Relaxed structures from a DFT study of a free-standing (100) film of 8 cation layers cut from monoclinic (P21/c) HfO2; bare

They can include metastable forms, forms that only their symmetry keeps from distorting, and reference structures, such as a clean host or a free molecule. Many lattices were held, and may come from another functional. Learned potentials proposed many of the starting structures, and made any amorphous part.

A film (16 Hf and 32 O atoms), relaxed in r2SCAN+rVV10:
48
Lattice="5.1829 0 0 0 5.2489 0 0 0 33.2" pbc="T T F"
O 0.931 1.233 6.977
O 1.701 3.858 6.977
Hf 2.252 0.214 7.997
Hf 0.38 2.839 7.997
O 3.837 1.518 8.749
O 3.977 4.143 8.749
O 1.348 1.667 9.431
O 1.284 4.292 9.431
Hf 4.947 0.312 10.187
Hf 2.867 2.937 10.186
O 4.383 2.085 11.205
O 3.431 4.709 11.206
O 0.825 0.251 11.959
O 1.805 2.876 11.958
Hf 0.247 2.033 12.973
Hf 2.384 4.658 12.973
O 3.858 0.705 13.82
O 3.956 3.33 13.82
O 1.359 0.815 14.361
O 1.272 3.439 14.362
Hf 2.831 2.109 15.208
Hf 4.983 4.733 15.208
O 4.388 1.267 16.226
O 3.426 3.891 16.226
O 1.796 2.05 16.973
O 0.834 4.674 16.974
Hf 0.239 1.208 17.991
Hf 2.392 3.832 17.991
O 3.95 2.501 18.838
O 3.864 5.126 18.838
O 1.266 2.612 19.38
O 1.364 5.236 19.379
Hf 2.838 1.282 20.227
Hf 4.975 3.907 20.227
O 4.395 0.438 21.242
O 3.418 3.063 21.242
O 1.79 1.231 21.994
O 0.839 3.855 21.994
Hf 0.275 0.379 23.013
Hf 2.355 3.003 23.013
O 3.938 1.647 23.769
O 3.874 4.271 23.769
O 1.245 1.797 24.451
O 1.385 4.422 24.451
Hf 2.971 0.475 25.203
Hf 4.842 3.1 25.203
O 3.521 2.081 26.222
O 4.292 4.705 26.223

A film (16 Hf and 32 O atoms), relaxed in r2SCAN+rVV10:
48
Lattice="5.1829 0 0 0 5.2489 0 0 0 33.3" pbc="T T F"
O 0.91 1.207 7.011
O 1.681 3.831 7.012
Hf 2.231 0.189 8.031
Hf 0.359 2.813 8.031
O 3.817 1.492 8.782
O 3.957 4.116 8.782
O 1.327 1.642 9.465
O 1.263 4.266 9.465
Hf 4.927 0.286 10.22
Hf 2.847 2.911 10.22
O 4.363 2.059 11.238
O 3.411 4.683 11.239
O 0.806 0.227 11.992
O 1.784 2.852 11.991
Hf 0.226 2.01 13.005
Hf 2.364 4.634 13.005
O 3.837 0.681 13.853
O 3.936 3.306 13.852
O 1.339 0.792 14.394
O 1.252 3.416 14.394
Hf 2.811 2.085 15.241
Hf 4.963 4.71 15.241
O 4.368 1.244 16.258
O 3.406 3.868 16.258
O 1.776 2.028 17.005
O 0.814 4.653 17.005
Hf 0.219 1.187 18.023
Hf 2.371 3.812 18.023
O 3.93 2.481 18.869
O 3.844 5.106 18.869
O 1.245 2.592 19.41
O 1.345 5.216 19.41
Hf 2.819 1.263 20.257
Hf 4.954 3.888 20.257
O 4.377 0.422 21.274
O 3.397 3.046 21.274
O 1.766 1.214 22.021
O 0.824 3.838 22.022
Hf 0.253 0.341 23.047
Hf 2.337 2.965 23.047
O 3.936 1.695 23.79
O 3.837 4.32 23.79
O 1.342 1.687 24.508
O 1.248 4.312 24.508
Hf 2.947 0.315 25.24
Hf 4.826 2.939 25.239
O 4.192 1.412 26.288
O 3.582 4.036 26.289

A film (16 Hf and 32 O atoms), relaxed in r2SCAN+rVV10:
48
Lattice="5.1829 0 0 0 5.2489 0 0 0 33.3" pbc="T T F"
O 1.607 1.87 6.991
O 0.982 4.495 6.992
Hf 2.234 0.338 8.038
Hf 0.355 2.962 8.038
O 3.935 1.588 8.77
O 3.838 4.213 8.77
O 1.345 1.576 9.487
O 1.245 4.201 9.488
Hf 4.928 0.308 10.231
Hf 2.845 2.932 10.231
O 4.357 2.058 11.257
O 3.416 4.682 11.258
O 0.806 0.225 12.004
O 1.784 2.85 12.003
Hf 0.227 2.007 13.021
Hf 2.362 4.631 13.021
O 3.837 0.677 13.87
O 3.936 3.302 13.87
O 1.338 0.787 14.41
O 1.252 3.412 14.41
Hf 2.811 2.081 15.258
Hf 4.962 4.705 15.258
O 4.367 1.238 16.276
O 3.407 3.862 16.277
O 1.775 2.023 17.021
O 0.815 4.648 17.022
Hf 0.22 1.18 18.041
Hf 2.371 3.805 18.041
O 3.929 2.474 18.888
O 3.844 5.098 18.889
O 1.246 2.583 19.429
O 1.345 5.208 19.429
Hf 2.82 1.254 20.277
Hf 4.954 3.879 20.277
O 4.376 0.411 21.295
O 3.398 3.035 21.295
O 1.765 1.203 22.04
O 0.825 3.827 22.041
Hf 0.254 0.328 23.068
Hf 2.337 2.952 23.068
O 3.937 1.683 23.811
O 3.837 4.307 23.812
O 1.343 1.672 24.528
O 1.248 4.296 24.528
Hf 2.948 0.299 25.261
Hf 4.826 2.924 25.261
O 4.196 1.394 26.308
O 3.579 4.019 26.309
